Relaxed surfaces of Hf (P63/mmc)

Miller indices refer to the conventional cell with roughly a = 3.2 Å, c = 5.0 Å. A slab's termination, or an adsorbate's site, needn't be the most stable one. Unless it was free, the lattice is the bulk crystal's, which may come from another functional.

A (0001) slab with F added as an adsorbate (FHf16), relaxed in r2SCAN with the first 8 atoms held:
17
Lattice="6.3964 0 0 -3.1982 5.5394 0 0 0 22.5709" pbc="T T F"
Hf 0 1.846 6.352
Hf 3.198 1.846 6.352
Hf -1.599 4.616 6.352
Hf 1.599 4.616 6.352
Hf 1.599 0.923 8.705
Hf 4.797 0.923 8.705
Hf 0 3.693 8.705
Hf 3.198 3.693 8.705
Hf 0 1.846 11.346
Hf 3.198 1.824 11.371
Hf -1.58 4.627 11.371
Hf 1.58 4.627 11.371
Hf 3.198 3.693 13.665
Hf 1.566 0.943 13.753
Hf 4.831 0.943 13.752
Hf 0 3.655 13.753
F 3.199 0 14.944

A (0001) slab with F added as an adsorbate (FHf16), relaxed in r2SCAN with the first 8 atoms held:
17
Lattice="6.3964 0 0 -3.1982 5.5394 0 0 0 22.5709" pbc="T T F"
Hf 0 1.846 6.352
Hf 3.198 1.846 6.352
Hf -1.599 4.616 6.352
Hf 1.599 4.616 6.352
Hf 1.599 0.923 8.705
Hf 4.797 0.923 8.705
Hf 0 3.693 8.705
Hf 3.198 3.693 8.705
Hf 0 1.813 11.356
Hf 3.198 1.846 11.394
Hf -1.628 4.633 11.353
Hf 1.628 4.633 11.356
Hf -0.005 3.696 13.604
Hf 1.601 0.923 13.805
Hf 4.795 0.925 13.805
Hf 3.2 3.691 13.805
F 3.194 1.849 15.097

A (10-11) slab with F added as an adsorbate (FHf24), relaxed in r2SCAN with the first 12 atoms held:
25
Lattice="4.7973 5.7573 0 -4.7973 5.7573 0 0 0 22.6891" pbc="T T F"
Hf 0 2.415 6.345
Hf -1.599 8.172 6.345
Hf 1.599 8.172 6.345
Hf -1.599 5.006 6.742
Hf 1.599 5.006 6.742
Hf 0 10.763 6.742
Hf -3.198 6.897 8.66
Hf 0 6.897 8.66
Hf 3.198 6.897 8.66
Hf 0 3.779 9.056
Hf -1.599 9.536 9.056
Hf 1.599 9.536 9.056
Hf -1.599 5.488 11.133
Hf 1.601 5.484 11.161
Hf -0.001 11.242 11.161
Hf 1.603 2.391 11.501
Hf -0.004 8.149 11.501
Hf -1.599 2.374 11.552
Hf 3.198 4.188 13.44
Hf -3.173 4.271 13.415
Hf -0.025 4.271 13.415
Hf 0.045 1.159 13.846
Hf 1.554 6.916 13.846
Hf -1.599 6.875 13.853
F 3.198 6.087 14.953

A (10-11) slab with F added as an adsorbate (FHf24), relaxed in r2SCAN with the first 12 atoms held:
25
Lattice="4.7973 5.7573 0 -4.7973 5.7573 0 0 0 22.6891" pbc="T T F"
Hf 0 2.415 6.345
Hf -1.599 8.172 6.345
Hf 1.599 8.172 6.345
Hf -1.599 5.006 6.742
Hf 1.599 5.006 6.742
Hf 0 10.763 6.742
Hf -3.198 6.897 8.66
Hf 0 6.897 8.66
Hf 3.198 6.897 8.66
Hf 0 3.779 9.056
Hf -1.599 9.536 9.056
Hf 1.599 9.536 9.056
Hf -1.599 5.533 11.127
Hf 1.604 5.494 11.13
Hf -0.005 11.251 11.13
Hf -1.599 2.399 11.488
Hf 1.606 2.377 11.551
Hf -0.007 8.135 11.551
Hf -3.144 4.286 13.439
Hf -0.054 4.286 13.439
Hf 3.198 4.232 13.654
Hf -0.046 1.098 13.804
Hf 1.645 6.855 13.804
Hf -1.599 6.918 13.929
F -1.599 8.575 15.243

A (11-20) slab with F added as an adsorbate (FHf24), relaxed in r2SCAN with the first 12 atoms held:
25
Lattice="5.0473 5.5394 0 -5.0473 5.5394 0 0 0 22.9955" pbc="T T F"
Hf 1.262 1.71 6.387
Hf -1.262 3.829 6.387
Hf 1.262 7.249 6.387
Hf -1.262 9.369 6.387
Hf -3.785 4.649 7.877
Hf 1.262 4.649 7.877
Hf -1.262 6.43 7.877
Hf 3.785 6.43 7.877
Hf 1.262 1.831 9.446
Hf -1.262 3.709 9.446
Hf 1.262 7.37 9.446
Hf -1.262 9.248 9.446
Hf 1.26 4.604 11.036
Hf -1.26 6.475 11.036
Hf -3.763 4.599 11.059
Hf 3.763 6.48 11.059
Hf 1.265 1.885 12.571
Hf -1.265 9.194 12.571
Hf -1.258 3.669 12.651
Hf 1.258 7.41 12.651
Hf 1.298 4.475 14.074
Hf -1.298 6.604 14.074
Hf -3.746 4.594 14.213
Hf 3.746 6.485 14.213
F 0 0 15.617

A (11-20) slab with F added as an adsorbate (FHf24), relaxed in r2SCAN with the first 12 atoms held:
25
Lattice="5.0473 5.5394 0 -5.0473 5.5394 0 0 0 22.9955" pbc="T T F"
Hf 1.262 1.71 6.387
Hf -1.262 3.829 6.387
Hf 1.262 7.249 6.387
Hf -1.262 9.369 6.387
Hf -3.785 4.649 7.877
Hf 1.262 4.649 7.877
Hf -1.262 6.43 7.877
Hf 3.785 6.43 7.877
Hf 1.262 1.831 9.446
Hf -1.262 3.709 9.446
Hf 1.262 7.37 9.446
Hf -1.262 9.248 9.446
Hf -3.785 4.592 11.044
Hf 1.261 4.592 11.044
Hf 3.785 6.488 11.045
Hf -1.262 6.476 11.051
Hf 1.263 1.858 12.624
Hf -1.262 3.68 12.629
Hf 1.26 7.397 12.624
Hf -1.262 9.229 12.605
Hf -3.815 4.469 14.103
Hf 1.291 4.469 14.103
Hf 3.785 6.594 14.095
Hf -1.262 6.6 14.324
F -1.262 6.909 16.212
